Relaxed point defects in Sr2Mg2As2Se (R-3m)

Each is one defect in a periodic cell, named by the atoms that it adds and removes. Nearby atoms may have rearranged, and its site needn't be the most stable one. Unless it was free, the lattice is the bulk crystal's, which may come from another functional.

One Se vacancy (As18Mg18Se8Sr18), relaxed in r2SCAN:
62
Lattice="-2.21 -6.3799 11.0446 -2.21 1.276 -22.0891 15.4703 6.3799 -11.0446" pbc="T T T"
Mg 8.841 5.105 -26.663
As 6.634 3.826 -25.852
As 11.05 3.829 -25.851
Sr 8.85 2.546 -23.899
Sr 4.422 2.551 -23.901
Se 8.844 5.099 -22.088
Sr 6.631 3.828 -20.275
Sr 11.051 3.817 -20.28
As 4.419 2.553 -18.325
As 8.84 2.552 -18.329
Mg 2.21 1.277 -17.515
Mg 6.63 1.277 -17.518
Mg 11.05 1.276 -17.526
Mg 13.261 5.104 -17.517
Mg -2.21 -1.276 -15.617
Mg 2.21 -1.276 -15.614
Mg 4.421 2.552 -15.615
Mg 8.841 2.552 -15.618
As -0.004 -2.555 -14.802
As 2.211 1.281 -14.802
As 6.631 1.276 -14.808
As 11.051 1.276 -14.81
As 13.26 5.104 -14.806
Sr -2.219 -3.833 -12.854
Sr 0 0 -12.857
Sr 4.422 -0.001 -12.857
Sr 8.841 0 -12.858
Sr 11.051 3.828 -12.858
Se -2.213 -1.281 -11.045
Se 2.211 -1.276 -11.044
Se 8.84 2.552 -11.045
Sr -0.001 -2.552 -9.231
Sr 2.21 1.276 -9.231
Sr 6.629 1.277 -9.232
Sr 11.05 1.276 -9.232
Sr 13.27 5.109 -9.235
As -2.209 -3.828 -7.283
As -0.001 0 -7.279
As 4.419 0 -7.281
As 8.84 -0.005 -7.288
As 11.054 3.831 -7.288
Mg 2.209 -1.276 -6.471
Mg 6.629 -1.276 -6.474
Mg 8.841 2.552 -6.475
Mg 13.261 2.552 -6.473
Mg -2.211 -3.828 -4.572
Mg 0 0 -4.563
Mg 4.42 -0.001 -4.571
Mg 8.84 -0.001 -4.574
As 2.211 -1.276 -3.76
As 6.631 -1.277 -3.764
Sr 4.419 -2.552 -1.814
Sr 0 -2.541 -1.81
Se -2.207 -3.823 0
Se 2.206 -3.823 -0.001
Se 4.414 0.001 -0.001
Se 8.846 -0.001 0.001
Sr 2.2 -1.27 1.809
Sr 6.629 -1.275 1.812
As 0 -2.553 3.762
As 4.417 -2.55 3.763
Mg 2.209 -3.829 4.574
